Relaxed surfaces of Ni3MnGa (Cmmm)

Miller indices refer to the conventional cell with roughly a = 18.5 Å, b = 3.7 Å, c = 3.4 Å. A slab's termination, or an adsorbate's site, needn't be the most stable one. Unless it was free, the lattice is the bulk crystal's, which may come from another functional.

A (511) slab (10 Ga, 10 Mn and 30 Ni atoms), relaxed in r2SCAN:
50
Lattice="5.0236 0 0 -1.5655 11.1139 0 0 0 22.689" pbc="T T F"
Ga 3.49 4.914 7.054
Mn 2.096 7.218 7.094
Mn 0.726 9.497 7.119
Ga 0.997 0.711 7.167
Ni -0.429 7.204 7.246
Ni 3.522 0.635 7.332
Ni -0.253 2.811 7.284
Ni 2.278 2.821 7.309
Ni 0.961 4.972 7.271
Ni 3.268 9.538 7.3
Ni 0.954 8.103 9.235
Mn 3.454 8.081 9.24
Ni -0.122 1.402 9.292
Ni 2.371 1.407 9.304
Ga 1.071 3.536 9.273
Ni 3.586 3.618 9.282
Mn -0.241 5.843 9.257
Ni 2.279 5.841 9.255
Ni -0.374 10.344 9.29
Ga 2.115 10.382 9.338
Ni 0 0 11.344
Ni 2.512 0 11.344
Ga 3.707 2.138 11.311
Mn 1.064 6.67 11.327
Ni 3.58 6.68 11.336
Ni 2.261 8.917 11.337
Ni 1.197 2.197 11.352
Ni -0.123 4.434 11.353
Mn 2.394 4.444 11.362
Ga -0.249 8.976 11.378
Ga 1.343 0.732 13.351
Ni 3.832 0.77 13.399
Mn 0.004 3.032 13.449
Ni 1.179 5.273 13.434
Mn 3.699 5.271 13.432
Ni -0.128 7.496 13.407
Ga 2.387 7.578 13.416
Ni 1.088 9.707 13.385
Ni 3.58 9.712 13.397
Ni 2.504 3.011 13.454
Ni 0.19 1.576 15.389
Ni 3.887 3.911 15.443
Ni 2.497 6.142 15.417
Ni 1.18 8.293 15.38
Ni 3.711 8.303 15.405
Ni -0.065 10.479 15.357
Ga 2.461 10.403 15.522
Mn 2.732 1.617 15.57
Mn 1.362 3.896 15.594
Ga -0.033 6.2 15.635

A (100) slab (4 Ga, 4 Mn and 12 Ni atoms, net moment 0.4 μB), relaxed in r2SCAN with the first 8 atoms held:
20
Lattice="3.4636 0 0 0 3.6388 0 0 0 30.7835" pbc="T T F"
Mn 0 0 12.612
Ni 1.732 1.819 12.597
Ni 1.732 0 14.468
Mn 0 1.819 14.454
Ni 1.732 1.819 16.315
Ga 0 0 16.396
Ni 1.732 0 18.12
Ni 0 1.819 18.12
Ga 0 1.819 7.212
Ni 1.732 0 7.267
Ni 0 0 8.957
Ni 1.732 1.819 8.959
Ni 1.732 0 10.747
Ga 0 1.819 10.679
Ga 0 0 19.846
Ni 1.732 1.819 19.922
Ni 1.732 0 21.781
Mn 0 1.819 21.778
Ni 1.732 1.819 23.497
Mn 0 0 23.745

A (010) slab (12 Ga, 12 Mn and 36 Ni atoms, net moment 1.7 μB), relaxed in r2SCAN:
60
Lattice="3.4636 0 0 0 18.3502 0 0 0 23.3769" pbc="T T F"
Mn 0 3.66 6.97
Mn 0 14.682 6.964
Ni 0 0 7.24
Ni 1.732 5.654 7.234
Ga 0 7.448 7.162
Ga 0 10.906 7.161
Ni 1.732 12.698 7.235
Ni 1.732 1.782 7.296
Ni 1.732 9.177 7.279
Ni 1.732 16.564 7.285
Ni 1.732 3.692 8.887
Mn 0 5.518 8.938
Mn 0 12.834 8.939
Ni 1.732 14.662 8.888
Ga 0 1.767 8.966
Ni 1.732 7.399 9.024
Ni 0 9.175 9.011
Ni 1.732 10.952 9.025
Ga 0 16.58 8.959
Ni 1.732 18.344 8.981
Ni 1.732 16.519 10.746
Ni 1.732 1.832 10.752
Mn 0 3.691 10.753
Ni 1.732 5.525 10.778
Ga 0 7.429 10.815
Ni 1.732 9.174 10.819
Ga 0 10.922 10.816
Ni 1.732 12.83 10.779
Mn 0 14.663 10.752
Ni 0 18.348 10.76
Ni 1.732 -0.001 12.558
Ga 0 1.747 12.561
Ni 1.732 3.655 12.598
Mn 0 5.487 12.625
Ni 1.732 7.344 12.631
Ni 0 9.173 12.617
Ni 1.732 11.007 12.625
Mn 0 12.867 12.624
Ni 1.732 14.7 12.598
Ga 0 16.604 12.562
Ni 0 0 14.366
Ni 1.732 1.777 14.352
Mn 0 3.659 14.437
Ga 0 7.405 14.418
Ni 1.732 9.169 14.395
Ga 0 10.943 14.411
Mn 0 14.693 14.439
Ni 1.732 16.574 14.353
Ni 1.732 5.487 14.489
Ni 1.732 12.868 14.49
Ni 1.732 0.002 16.097
Ni 1.732 3.523 16.142
Ni 1.732 7.389 16.092
Ni 0 9.175 16.136
Ni 1.732 10.957 16.08
Ni 1.732 14.829 16.143
Ga 0 1.731 16.216
Ga 0 16.623 16.215
Mn 0 5.506 16.413
Mn 0 12.835 16.407

A (311) slab (10 Ga, 10 Mn and 30 Ni atoms), relaxed in r2SCAN:
50
Lattice="5.0236 0 0 1.0702 9.9169 0 0 0 25.435" pbc="T T F"
Mn 2.016 6.18 7.142
Ni 4.575 6.034 7.319
Ga 3.469 3.873 7.499
Ni 0.965 3.985 7.707
Ni 2.271 1.899 8.182
Ni 4.778 1.897 8.158
Ga 2.076 9.728 8.443
Ni 4.608 9.698 8.623
Ni 0.906 7.546 8.934
Mn 3.411 7.517 8.945
Ni 2.293 5.283 9.457
Mn 4.787 5.285 9.499
Ni 3.585 3.101 9.944
Ga 1.072 3.022 9.957
Ni 2.38 0.93 10.411
Ni 4.912 0.933 10.404
Ni 2.253 8.726 10.856
Ga 4.764 8.781 10.895
Mn 1.078 6.538 11.295
Ni 3.584 6.547 11.319
Ni 4.911 4.328 11.807
Mn 2.401 4.353 11.79
Ga 3.711 2.069 12.219
Ni 1.204 2.138 12.256
Ni 0 0 12.718
Ni 2.511 0 12.718
Ga 2.382 7.848 13.216
Ni 4.89 7.779 13.179
Ni 1.183 5.589 13.628
Mn 3.692 5.564 13.645
Ni 2.509 3.37 14.116
Mn 5.015 3.379 14.14
Ga 1.329 1.136 14.541
Ni 3.841 1.191 14.579
Ni 1.181 8.984 15.032
Ni 3.713 8.987 15.024
Ni 2.509 6.816 15.491
Ga 5.022 6.895 15.478
Mn 1.307 4.632 15.936
Ni 3.801 4.634 15.979
Mn 2.683 2.399 16.49
Ni 5.187 2.37 16.501
Ni 1.486 0.218 16.812
Ga 4.017 0.188 16.993
Ni 1.316 8.02 17.278
Ni 3.823 8.017 17.253
Ni 5.128 5.931 17.728
Ga 2.625 6.044 17.936
Ni 1.519 3.882 18.116
Mn 4.078 3.737 18.293

A (711) slab (12 Ga, 12 Mn and 36 Ni atoms, net moment 2.1 μB), relaxed in r2SCAN with the first 24 atoms held:
60
Lattice="5.0236 0 0 0.8225 12.6997 0 0 0 24.7844" pbc="T T F"
Mn 1.07 6.581 10.384
Ni 3.582 6.592 10.394
Ni 2.264 8.794 10.765
Ga 4.776 8.852 10.821
Ni 0.946 10.965 11.107
Ni 3.458 10.965 11.107
Ga 1.318 0.379 11.393
Ni 3.83 0.437 11.449
Ni 2.512 2.638 11.82
Mn 5.024 2.649 11.83
Mn 3.706 4.847 12.197
Ni 1.194 4.858 12.207
Ga 2.388 7.117 12.633
Ni 4.9 7.059 12.577
Ni 1.07 9.231 12.919
Ni 3.582 9.231 12.919
Ga 4.776 11.344 13.206
Ni 2.264 11.402 13.261
Ni 0.124 0.904 13.632
Mn 2.636 0.915 13.642
Mn 1.318 3.112 14.009
Ni 3.83 3.123 14.019
Ni 2.512 5.324 14.39
Ga 5.024 5.383 14.446
Ga 4.56 12.384 7.229
Ni 2.043 12.359 7.322
Ni 2.441 1.745 7.562
Ni 4.972 1.76 7.583
Ga 1.152 3.852 7.669
Ni 3.641 3.853 7.903
Mn 4.751 6.079 8.12
Ni 2.227 6.051 8.267
Mn 3.392 8.295 8.502
Ni 0.895 8.3 8.675
Ga 2.055 10.535 8.926
Ni 4.59 10.529 8.939
Ni 3.334 12.672 9.329
Ni 5.838 12.676 9.334
Ga 3.716 2.095 9.633
Ni 1.203 2.186 9.651
Mn 2.406 4.37 10.01
Ni 4.926 4.376 10.011
Ni 1.182 7.505 14.735
Ni 3.718 7.508 14.726
Ga 2.407 9.622 15
Ni 4.9 9.651 15.06
Mn 1.114 11.9 15.432
Ni 3.603 11.866 15.451
Ni 1.478 1.436 15.821
Mn 3.988 1.413 15.975
Ni 5.129 3.627 16.142
Ga 2.599 3.665 16.35
Ni 1.31 5.762 16.494
Ni 3.803 5.766 16.474
Ni 2.541 7.89 16.78
Ga 5.074 7.806 16.944
Ni 1.215 10.053 17.13
Mn 3.712 10.031 17.33
Ni 4.952 12.081 17.485
Mn 2.415 12.401 17.634

A (711) slab (12 Ga, 12 Mn and 36 Ni atoms), relaxed in r2SCAN:
60
Lattice="5.0236 0 0 0.8225 12.6997 0 0 0 24.7882" pbc="T T F"
Mn 4.437 4.205 7.179
Ni 1.979 4.632 7.357
Ga 3.211 6.689 7.476
Ni 0.633 6.567 7.655
Ni 1.897 8.676 7.954
Ni 4.43 8.705 7.988
Ga 5.651 10.779 8.051
Ni 3.112 10.796 8.281
Mn 3.429 0.316 8.457
Ni 0.901 0.293 8.609
Mn 2.105 2.56 8.719
Ni 4.643 2.522 8.981
Ga 0.781 4.805 9.443
Ni 3.328 4.767 9.367
Ni 2.021 6.922 9.695
Ni 4.509 6.928 9.73
Ga 3.207 9.031 10.036
Ni 0.701 9.119 10.055
Mn 1.902 11.314 10.377
Ni 4.42 11.306 10.374
Mn 4.769 0.801 10.734
Ni 2.271 0.856 10.693
Ni 0.945 3.019 11.124
Ga 3.433 3.077 11.146
Ni 2.127 5.21 11.508
Ni 4.634 5.191 11.523
Ga 0.817 7.319 11.81
Ni 3.329 7.362 11.877
Ni 2.015 9.583 12.22
Mn 4.529 9.579 12.242
Mn 3.209 11.793 12.546
Ni 5.723 11.789 12.568
Ni 3.587 1.31 12.911
Ga 1.076 1.354 12.978
Ni 2.283 3.482 13.265
Ni 4.79 3.462 13.28
Ga 3.484 5.596 13.642
Ni 0.947 5.654 13.664
Ni 4.645 7.817 14.095
Mn 2.147 7.872 14.054
Mn 0.813 10.058 14.411
Ni 3.319 10.066 14.414
Ni 2.014 12.253 14.733
Ga 4.532 12.341 14.752
Ni 2.407 1.745 15.058
Ni 4.896 1.751 15.093
Ga 1.112 3.868 15.345
Ni 3.589 3.906 15.421
Ni 2.273 6.151 15.807
Mn 4.811 6.112 16.069
Ni 0.992 8.38 16.179
Mn 3.487 8.357 16.331
Ni 4.627 10.576 16.507
Ga 2.088 10.593 16.737
Ni 3.308 12.668 16.8
Ni 5.841 12.697 16.834
Ni 1.259 2.105 17.133
Ga 3.705 1.984 17.312
Ni 4.937 4.041 17.431
Mn 2.479 4.468 17.61

A (911) slab (14 Ga, 14 Mn and 42 Ni atoms), relaxed in r2SCAN:
70
Lattice="5.0236 0 0 -1.8131 14.5477 0 0 0 24.9933" pbc="T T F"
Ga 1.917 14.504 7.279
Mn 2.098 8.06 7.387
Ni -0.602 14.46 7.376
Ni -0.435 8.36 7.573
Ni 2.441 1.948 7.866
Ni -0.05 1.958 7.885
Mn 0.805 10.372 7.975
Ga 1.158 4.015 8.187
Ni 3.283 10.314 8.184
Ni 3.651 3.994 8.424
Ga -0.586 12.472 8.735
Ni 1.957 12.48 8.729
Mn -0.25 6.189 8.813
Ni 2.266 6.131 8.973
Ni 0.688 14.531 9.412
Ni 3.195 14.535 9.422
Mn 3.41 8.313 9.642
Ni 0.927 8.365 9.617
Ga 3.715 2.034 9.965
Ni 1.202 2.126 9.99
Ni -0.377 10.501 10.302
Ga 2.113 10.547 10.36
Mn 2.407 4.243 10.573
Ni -0.093 4.265 10.564
Ni 0.803 12.598 10.922
Ni 3.32 12.594 10.941
Mn 1.08 6.402 11.163
Ni 3.608 6.39 11.195
Ga 1.301 0.116 11.53
Ni 3.811 0.144 11.587
Ni 2.255 8.543 11.867
Ga -0.248 8.601 11.907
Mn -0.002 2.321 12.202
Ni 2.505 2.295 12.203
Ni 0.946 10.654 12.497
Ni 3.458 10.654 12.497
Mn 3.708 4.439 12.791
Ni 1.201 4.465 12.791
Ga 2.141 12.707 13.086
Ni -0.362 12.764 13.127
Ni -0.105 6.616 13.407
Ga 2.405 6.644 13.463
Ni 0.098 0.37 13.798
Mn 2.626 0.358 13.831
Ni 1.09 8.71 14.071
Ni 3.596 8.714 14.052
Mn 1.298 2.517 14.42
Ni 3.799 2.495 14.429
Ga -0.22 10.761 14.634
Ni 2.27 10.807 14.691
Ni 2.504 4.634 15.003
Ga -0.009 4.726 15.029
Ni 0.966 12.943 15.376
Mn -1.517 12.995 15.351
Ni 1.205 6.776 15.581
Ni 3.721 6.773 15.572
Ni 1.44 0.629 16.02
Mn 3.956 0.571 16.18
Ni -0.064 8.828 16.264
Ga 2.478 8.836 16.259
Ni 0.054 2.766 16.569
Ga 2.548 2.746 16.806
Ni 3.634 10.994 16.81
Mn 1.088 10.936 17.019
Ni 1.265 4.812 17.127
Ni 3.756 4.802 17.109
Ni 2.328 12.948 17.42
Ni 2.495 6.848 17.618
Mn -0.204 13.248 17.606
Ga -0.025 6.804 17.714

A (001) slab (6 Ga, 6 Mn and 18 Ni atoms, net moment 1 μB), relaxed in r2SCAN with the first 10 atoms held:
30
Lattice="3.6388 0 0 1.8194 9.1751 0 0 0 22.939" pbc="T T F"
Ni 0 0 10.604
Ga 1.819 1.725 10.604
Mn 3.639 3.667 10.604
Mn 1.819 5.508 10.604
Ga 3.639 7.45 10.604
Ni 1.819 0 12.335
Ni 3.639 1.805 12.335
Ni 1.819 3.652 12.335
Ni 3.639 5.523 12.335
Ni 1.819 7.37 12.335
Mn 3.639 3.573 7.134
Mn 1.819 5.604 7.132
Ni 0 0 7.204
Ga 1.819 1.645 7.162
Ga 3.639 7.531 7.162
Ni 1.819 3.663 8.804
Ni 3.639 5.514 8.805
Ni 1.819 0 8.904
Ni 3.639 1.802 8.888
Ni 1.819 7.374 8.888
Ga 1.819 1.742 14.07
Mn 3.639 3.679 14.1
Mn 1.819 5.506 14.097
Ga 3.639 7.436 14.063
Ni 1.819 9.162 14.082
Ni 1.819 0.001 15.731
Ni 3.639 1.814 15.696
Ni 1.819 3.613 15.732
Ni 3.639 5.584 15.726
Ni 1.819 7.387 15.71

A (421) slab (14 Ga, 14 Mn and 42 Ni atoms, net moment 3.5 μB), relaxed in r2SCAN with the first 26 atoms held:
70
Lattice="7.8247 0 0 2.2202 9.7242 0 0 0 24.7732" pbc="T T F"
Ni 3.066 0.534 10.484
Ni 3.753 8.288 10.646
Mn 2.22 6.264 10.789
Ni 8.512 4.246 10.934
Ga 6.979 2.161 11.056
Ni 5.445 0.267 11.244
Ga 6.133 8.097 11.433
Ni 4.599 6.012 11.554
Mn 3.066 3.993 11.699
Ni 1.533 1.97 11.842
Ni 0 0 12.004
Ni 8.512 7.754 12.166
Mn 6.979 5.731 12.309
Ni 5.445 3.713 12.454
Ga 3.912 1.627 12.576
Ni 4.599 9.457 12.764
Ga 3.066 7.563 12.953
Ni 1.533 5.478 13.074
Mn 7.825 3.46 13.219
Ni 6.292 1.437 13.362
Ni 6.979 9.191 13.524
Ni 5.445 7.22 13.686
Mn 3.912 5.197 13.829
Ni 2.379 3.179 13.974
Ga 0.846 1.094 14.095
Ni 9.358 8.924 14.284
Mn 4.255 5.529 7.151
Ni 3.093 3.413 7.516
Ni 1.465 1.554 7.631
Mn 8.165 7.419 7.709
Ni 2.18 9.36 7.81
Ga 5.438 3.114 7.914
Ni 6.758 5.209 8.008
Ga 4.523 9.095 8.242
Ni 3.818 1.273 8.306
Mn 1.405 5.027 8.455
Ni 2.883 7.142 8.525
Ni 7.683 3.004 8.826
Ni 6.156 1.036 8.939
Mn 5.311 6.824 9.19
Ni 6.786 8.834 9.173
Ni 3.754 4.812 9.442
Ga 2.212 2.716 9.609
Ni 0.711 0.77 9.77
Ga 9.164 8.607 9.933
Ni 7.682 6.522 9.993
Mn 6.118 4.512 10.191
Ni 4.615 2.511 10.315
Ga 7.826 7.033 14.427
Ni 6.27 4.942 14.591
Ni 3.236 0.89 14.84
Mn 4.767 2.921 14.759
Ni 3.934 8.647 15.004
Ni 2.397 6.673 15.171
Mn 8.673 4.66 15.309
Ni 7.138 2.603 15.552
Ga 5.652 0.584 15.743
Ni 6.287 8.412 15.81
Ga 4.78 6.482 16.043
Ni 3.24 4.453 16.157
Ni 0.192 0.361 16.319
Mn 1.718 2.416 16.329
Ni 8.663 8.115 16.488
Ni 7.132 6.185 16.603
Ni 4.03 2.043 16.872
Mn 5.662 4.083 16.945
Ga 2.502 0.037 17.066
Ni 3.162 7.887 17.131
Ga 1.666 6.012 17.442
Ni 8.055 4.079 17.455

A (111) slab (10 Ga, 10 Mn and 30 Ni atoms, net moment 1.3 μB), relaxed in r2SCAN with the first 18 atoms held:
50
Lattice="5.0236 0 0 -1.3178 9.2605 0 0 0 27.2049" pbc="T T F"
Mn 1.318 5.288 11.615
Ni 3.83 5.302 11.617
Ni -1.194 8.921 12.111
Ni 1.318 8.921 12.111
Ni 0.124 3.279 12.606
Mn 2.636 3.293 12.608
Ni 0.124 6.962 13.11
Ga 2.636 7.042 13.12
Ga 3.953 1.199 13.588
Ni 1.442 1.279 13.599
Mn 3.953 4.948 14.1
Ni 1.442 4.962 14.102
Ni -1.07 8.581 14.597
Ni 1.442 8.581 14.597
Ni 2.759 2.939 15.092
Mn 0.248 2.953 15.094
Ni 2.759 6.622 15.595
Ga 0.248 6.702 15.606
Ni 2.383 0.304 7.384
Ni 4.887 0.302 7.414
Ga 2.305 7.605 8.086
Ni -0.18 7.655 8.267
Ga 3.634 2.022 8.581
Ni 1.144 1.94 8.712
Mn 3.653 5.552 9.033
Ni 1.174 5.693 9.204
Ni 2.535 0.001 9.686
Ni 4.996 0.023 9.688
Mn -0.022 3.643 10.09
Ni 2.478 3.614 10.082
Ni 2.529 7.305 10.628
Ga -0.015 7.357 10.655
Ga 1.31 1.564 11.134
Ni 3.819 1.633 11.124
Ga 1.562 0.851 16.058
Ni 4.084 0.927 16.078
Mn 1.559 4.626 16.588
Ni 4.067 4.627 16.596
Ni -0.943 8.218 17.119
Ni 1.591 8.226 17.132
Mn 2.894 2.603 17.537
Ni 0.359 2.598 17.578
Ni 0.384 6.296 18.025
Ga 2.881 6.399 18.163
Ni 1.709 0.586 18.484
Ga 4.234 0.435 18.598
Ni 1.811 4.296 18.988
Mn 4.32 4.371 19.135
Ni 3.185 2.25 19.791
Mn 0.71 2.257 20.003

A (111) slab (10 Ga, 10 Mn and 30 Ni atoms), relaxed in r2SCAN:
50
Lattice="5.0236 0 0 -1.3178 9.2605 0 0 0 26.241" pbc="T T F"
Ga 3.683 1.855 7.18
Ni 1.176 1.916 7.301
Mn 3.568 5.643 7.609
Ni 1.117 5.634 7.867
Ni 2.552 0.034 8.23
Ni 5.008 0.035 8.211
Mn -0.04 3.612 8.604
Ni 2.489 3.595 8.577
Ni 2.505 7.327 9.14
Ga -0.021 7.406 9.056
Ga 1.318 1.552 9.688
Ni 3.828 1.619 9.686
Ni 3.838 5.312 10.101
Mn 1.318 5.284 10.163
Ni -1.181 8.908 10.645
Ni 1.32 8.908 10.652
Ni 0.133 3.274 11.13
Mn 2.651 3.306 11.112
Ni 0.12 6.964 11.611
Ga 2.636 7.034 11.634
Ga 3.954 1.201 12.133
Ni 1.445 1.28 12.141
Mn 3.958 4.948 12.605
Ni 1.444 4.953 12.639
Ni -1.07 8.581 13.121
Ni 1.442 8.581 13.121
Ni 2.757 2.948 13.602
Mn 0.243 2.953 13.636
Ni 2.756 6.621 14.1
Ga 0.247 6.701 14.108
Ga 1.565 0.867 14.607
Ni 4.081 0.937 14.63
Mn 1.55 4.595 15.129
Ni 4.068 4.627 15.111
Ni -0.959 8.254 15.596
Ni 1.563 8.254 15.589
Ni 0.363 2.589 16.14
Mn 2.884 2.617 16.078
Ni 0.373 6.283 16.555
Ga 2.883 6.349 16.553
Ni 1.695 0.574 17.101
Ga 4.221 0.495 17.186
Mn 4.241 4.289 17.637
Ni 1.712 4.306 17.663
Ni -0.807 7.866 18.03
Ni 1.649 7.867 18.011
Ni 3.084 2.268 18.374
Mn 0.632 2.259 18.632
Ni 3.025 5.985 18.94
Ga 0.517 6.046 19.061

A (201) slab (8 Ga, 8 Mn and 24 Ni atoms, net moment 1.4 μB), relaxed in r2SCAN with the first 15 atoms held:
40
Lattice="3.6388 0 0 1.8194 9.8071 0 0 0 26.9164" pbc="T T F"
Ga 3.639 8.194 11.391
Ni 1.819 4.028 11.67
Ni 0 0 12.001
Ni 3.639 5.779 12.331
Ga 1.819 1.614 12.61
Ni 1.819 7.506 12.983
Mn 3.639 3.431 13.296
Ni 3.639 9.195 13.621
Mn 1.819 5.153 13.946
Ni 3.639 1.077 14.258
Ga 3.639 6.97 14.632
Ni 1.819 2.805 14.911
Ni 1.819 8.584 15.241
Ni 3.639 4.556 15.571
Ga 1.819 0.39 15.85
Ni 1.819 1.929 7.27
Mn 1.819 7.495 7.53
Ni 3.639 3.513 7.925
Ga 3.639 9.443 8.13
Ni 1.819 5.196 8.456
Ni 3.639 1.214 8.702
Ni 3.639 7.008 9.041
Ga 1.819 2.859 9.441
Ni 1.819 8.758 9.728
Mn 3.639 4.682 10.062
Ni 1.819 0.611 10.376
Mn 1.819 6.391 10.686
Ni 3.639 2.291 11.017
Ni 1.819 6.283 16.24
Mn 3.639 2.197 16.535
Ni 3.639 7.953 16.869
Mn 1.819 3.931 17.142
Ni 1.819 9.651 17.486
Ga 3.639 5.781 17.955
Ni 1.819 1.602 18.18
Ni 1.819 7.378 18.502
Ni 3.639 3.348 18.746
Ga 3.639 8.983 19.04
Ni 1.819 4.906 19.259
Mn 3.639 1.086 19.692

A (312) slab (14 Ga, 14 Mn and 42 Ni atoms, net moment 0.8 μB), relaxed in r2SCAN with the first 28 atoms held:
70
Lattice="8.0597 0 0 3.1313 9.4702 0 0 0 25.0446" pbc="T T F"
Ga 4.774 7.606 10.446
Ni 2.387 3.732 10.63
Ni 0 0 10.777
Ni 8.804 5.738 10.924
Ga 6.417 1.865 11.107
Ni 7.161 7.721 11.224
Mn 4.774 3.94 11.384
Ni 2.387 0.194 11.534
Mn 3.131 5.918 11.685
Ni 0.744 2.136 11.845
Ga 9.548 7.993 11.961
Ni 7.161 4.119 12.145
Ni 4.774 0.387 12.292
Ni 5.518 6.126 12.439
Ga 3.131 2.252 12.622
Ni 3.875 8.108 12.739
Mn 1.488 4.327 12.899
Ni 7.161 0.581 13.049
Mn 7.905 6.305 13.2
Ni 5.518 2.524 13.36
Ga 6.263 8.38 13.476
Ni 3.875 4.507 13.66
Ni 1.488 0.775 13.807
Ni 2.233 6.513 13.954
Ga 7.905 2.639 14.137
Ni 8.65 8.496 14.254
Mn 6.263 4.715 14.414
Ni 3.875 0.968 14.564
Mn 5.046 4.835 7.223
Ga 3.374 6.956 7.496
Ni 8.808 2.955 7.831
Ni 9.754 8.692 7.892
Ni 7.336 5.006 8.043
Ga 5.069 1.106 8.114
Mn 3.276 3.096 8.335
Ni 5.661 6.977 8.289
Mn 9.728 5.181 8.573
Ni 4.028 8.918 8.572
Ga 8.024 7.25 8.823
Ni 7.328 1.351 8.879
Ni 5.694 3.3 9.038
Ni 6.444 9.137 9.19
Ni 4.004 5.309 9.391
Ga 1.654 1.472 9.579
Ni 10.431 7.306 9.738
Mn 8.063 3.561 9.925
Ni 8.783 9.25 10.042
Mn 6.405 5.526 10.173
Ni 4.025 1.746 10.334
Mn 4.612 6.685 14.697
Ni 2.219 2.923 14.845
Ga 2.988 8.763 14.96
Ni 8.647 4.902 15.186
Ni 6.258 1.152 15.284
Ni 6.966 6.938 15.536
Ga 4.628 3.052 15.586
Ni 5.379 8.891 15.735
Mn 2.906 5.127 15.988
Ni 0.608 1.319 16.078
Mn 9.376 7.123 16.26
Ni 7.04 3.236 16.4
Ni 5.281 5.222 16.621
Ga 7.628 9.074 16.626
Ni 2.983 1.548 16.749
Ni 3.766 7.388 16.817
Ni 10.045 9.306 17.116
Ga 1.303 3.3 17.174
Ni 5.37 1.701 17.414
Mn 7.592 5.407 17.358
Ni 3.68 3.618 17.694

A (421) slab (14 Ga, 14 Mn and 42 Ni atoms, net moment 3.3 μB), relaxed in r2SCAN with the first 26 atoms held:
70
Lattice="7.8247 0 0 2.2202 9.7242 0 0 0 24.7968" pbc="T T F"
Ni 4.599 2.504 10.468
Ni 3.066 0.534 10.629
Ni 3.753 8.288 10.791
Mn 2.22 6.264 10.934
Ni 8.512 4.246 11.079
Ga 6.979 2.161 11.201
Ni 5.445 0.267 11.389
Ga 6.133 8.097 11.578
Ni 4.599 6.012 11.699
Mn 3.066 3.993 11.844
Ni 1.533 1.97 11.987
Ni 0 0 12.149
Ni 8.512 7.754 12.311
Mn 6.979 5.731 12.454
Ni 5.445 3.713 12.599
Ga 3.912 1.627 12.72
Ni 4.599 9.457 12.909
Ga 3.066 7.563 13.098
Ni 1.533 5.478 13.219
Mn 7.825 3.46 13.364
Ni 6.292 1.437 13.507
Ni 6.979 9.191 13.669
Ni 5.445 7.22 13.831
Mn 3.912 5.197 13.974
Ni 2.379 3.179 14.119
Ga 0.846 1.094 14.24
Mn 4.254 5.553 7.261
Ni 5.906 7.492 7.347
Ni 3.094 3.413 7.659
Ni 1.441 1.591 7.773
Mn 8.299 7.392 7.82
Ni 2.148 9.386 7.945
Ga 5.435 3.154 8.065
Ni 6.736 5.301 8.087
Ni 3.823 1.274 8.444
Ga 4.48 9.129 8.408
Mn 1.396 5.014 8.602
Ni 2.883 7.138 8.674
Ni 7.666 3.036 8.962
Ni 6.149 1.058 9.095
Ni 6.815 8.824 9.272
Mn 5.256 6.79 9.443
Ni 3.738 4.793 9.585
Ga 2.207 2.714 9.754
Ni 0.707 0.779 9.912
Ni 7.689 6.519 10.145
Ga 9.161 8.609 10.073
Mn 6.122 4.51 10.322
Ni 9.335 8.936 14.413
Ga 7.83 7.029 14.567
Ni 6.281 4.933 14.74
Mn 4.76 2.929 14.902
Ni 3.232 0.901 14.988
Ni 3.931 8.648 15.141
Ni 2.398 6.677 15.297
Ni 7.141 2.566 15.604
Mn 8.625 4.631 15.552
Ga 5.641 0.592 15.899
Ni 6.281 8.428 15.953
Ga 4.802 6.473 16.192
Ni 3.258 4.47 16.305
Ni 0.191 0.362 16.45
Mn 1.68 2.454 16.519
Ni 8.676 8.135 16.628
Ni 7.171 6.219 16.732
Ni 4.021 2.075 17.008
Mn 5.816 4.056 17.06
Ga 2.5 0.057 17.202
Ni 3.182 7.892 17.26
Ga 1.671 6.028 17.532

A (312) slab (14 Ga, 14 Mn and 42 Ni atoms, net moment 2.2 μB), relaxed in r2SCAN with the first 26 atoms held:
70
Lattice="8.0597 0 0 3.1313 9.4702 0 0 0 24.738" pbc="T T F"
Ga 7.905 2.639 10.5
Ni 8.65 8.496 10.617
Mn 6.263 4.715 10.777
Ni 3.875 0.968 10.928
Mn 4.62 6.692 11.078
Ni 2.233 2.911 11.238
Ga 2.977 8.768 11.355
Ni 8.65 4.894 11.538
Ni 6.263 1.162 11.685
Ni 7.007 6.9 11.832
Ga 4.62 3.027 12.015
Ni 5.364 8.883 12.132
Mn 2.977 5.102 12.292
Ni 0.59 1.356 12.443
Mn 9.394 7.079 12.593
Ni 7.007 3.298 12.753
Ga 7.751 9.155 12.87
Ni 5.364 5.281 13.053
Ni 2.977 1.549 13.2
Ni 3.721 7.288 13.347
Ga 1.334 3.414 13.53
Ni 10.138 9.27 13.647
Mn 7.751 5.489 13.807
Ni 5.364 1.743 13.958
Mn 6.108 7.467 14.108
Ni 3.721 3.686 14.268
Ni 8.055 0.057 7.338
Ga 6.567 1.925 7.542
Ni 8.669 5.873 7.471
Mn 4.919 4.001 7.791
Ni 7.086 7.723 7.764
Ni 2.315 0.144 8.004
Mn 3.15 6.051 8.006
Ga 9.491 8.046 8.2
Ni 0.792 2.129 8.319
Ni 7.226 4.105 8.523
Ni 4.761 0.407 8.603
Ni 5.533 6.153 8.8
Ga 3.144 2.233 8.935
Ni 3.861 8.094 9.122
Mn 1.544 4.327 9.2
Ni 7.122 0.555 9.451
Mn 7.917 6.312 9.609
Ni 5.49 2.508 9.724
Ga 6.25 8.371 9.894
Ni 3.865 4.516 9.972
Ni 1.487 0.772 10.193
Ni 2.231 6.525 10.324
Ga 1.341 0.053 14.375
Ni 2.079 5.666 14.553
Ni 7.761 1.932 14.691
Ni 8.505 7.67 14.905
Ga 6.113 3.814 14.987
Ni 3.752 0.195 15.137
Mn 4.449 5.876 15.268
Ni 2.084 2.161 15.479
Mn 2.767 7.876 15.697
Ni 8.529 4.046 15.774
Ga 6.085 0.474 15.944
Ni 6.83 6.017 16.089
Ni 4.448 2.291 16.283
Ni 5.138 8.076 16.366
Ni 0.399 0.635 16.562
Ga 2.823 4.104 16.657
Ni 6.888 2.551 16.827
Mn 9.214 6.134 16.848
Ni 5.218 4.454 17.096
Mn 7.454 8.171 17.089
Ga 2.696 0.79 17.282
Ni 3.655 6.278 17.397
